Relaxed structures from a DFT study of the reaction C2H2* → 2 CH* on Ir(111) precovered with 3.9 C per nm²

They can include metastable forms and reference structures, such as a clean host or a free molecule. Learned potentials proposed many of the starting structures, and made any amorphous part.

A slab (C4Ir96), relaxed in rev-vdW-DF2 with the first 64 atoms held:
100
Lattice="10.9144 0 0 -5.4572 9.4522 0 0 0 27.5" pbc="T T F"
Ir 1.364 0.788 6
Ir 4.093 0.788 6
Ir 6.822 0.788 6
Ir 9.55 0.788 6
Ir 0 3.151 6
Ir 2.729 3.151 6
Ir 5.457 3.151 6
Ir 8.186 3.151 6
Ir -1.364 5.514 6
Ir 1.364 5.514 6
Ir 4.093 5.514 6
Ir 6.822 5.514 6
Ir -2.729 7.877 6
Ir 0 7.877 6
Ir 2.729 7.877 6
Ir 5.457 7.877 6
Ir 0 0 8.228
Ir 2.729 0 8.228
Ir 5.457 0 8.228
Ir 8.186 0 8.228
Ir -1.364 2.363 8.228
Ir 1.364 2.363 8.228
Ir 4.093 2.363 8.228
Ir 6.822 2.363 8.228
Ir -2.729 4.726 8.228
Ir 0 4.726 8.228
Ir 2.729 4.726 8.228
Ir 5.457 4.726 8.228
Ir -4.093 7.089 8.228
Ir -1.364 7.089 8.228
Ir 1.364 7.089 8.228
Ir 4.093 7.089 8.228
Ir 0 1.575 10.456
Ir 2.729 1.575 10.456
Ir 5.457 1.575 10.456
Ir 8.186 1.575 10.456
Ir -1.364 3.938 10.456
Ir 1.364 3.938 10.456
Ir 4.093 3.938 10.456
Ir 6.822 3.938 10.456
Ir -2.729 6.301 10.456
Ir 0 6.301 10.456
Ir 2.729 6.301 10.456
Ir 5.457 6.301 10.456
Ir -4.093 8.665 10.456
Ir -1.364 8.665 10.456
Ir 1.364 8.665 10.456
Ir 4.093 8.665 10.456
Ir 1.364 0.788 12.684
Ir 4.093 0.788 12.684
Ir 6.822 0.788 12.684
Ir 9.55 0.788 12.684
Ir 0 3.151 12.684
Ir 2.729 3.151 12.684
Ir 5.457 3.151 12.684
Ir 8.186 3.151 12.684
Ir -1.364 5.514 12.684
Ir 1.364 5.514 12.684
Ir 4.093 5.514 12.684
Ir 6.822 5.514 12.684
Ir -2.729 7.877 12.684
Ir 0 7.877 12.684
Ir 2.729 7.877 12.684
Ir 5.457 7.877 12.684
Ir 2.737 0.004 14.874
Ir 5.442 0.009 14.908
Ir 1.384 2.352 14.919
Ir 4.094 2.354 14.874
Ir 6.828 2.374 14.909
Ir 9.546 2.364 14.897
Ir -2.729 4.726 14.862
Ir -0.003 4.729 14.897
Ir 2.745 4.718 14.911
Ir 5.461 4.725 14.92
Ir -4.09 7.086 14.92
Ir -1.37 7.078 14.909
Ir 1.379 7.091 14.894
Ir 4.1 7.085 14.86
Ir -5.442 9.442 14.911
Ir 2.734 9.439 14.894
Ir 8.213 1.518 17.08
Ir -0.02 1.589 17.085
Ir 1.342 3.949 17.085
Ir 6.824 3.911 17.148
Ir 4.105 3.972 17.143
Ir -2.704 6.313 17.148
Ir 0.063 6.306 17.08
Ir 5.48 6.288 17.144
Ir -4.116 8.637 17.143
Ir 1.35 8.673 17.084
Ir 5.562 1.546 17.153
Ir -1.272 3.885 17.152
Ir 2.672 6.263 17.163
Ir -1.287 8.588 17.153
Ir 4.098 8.732 17.163
Ir 2.698 1.593 17.258
C 4.229 2.415 18.243
C -2.675 4.695 18.212
C 4.085 7.094 18.212
C -2.705 9.308 18.243
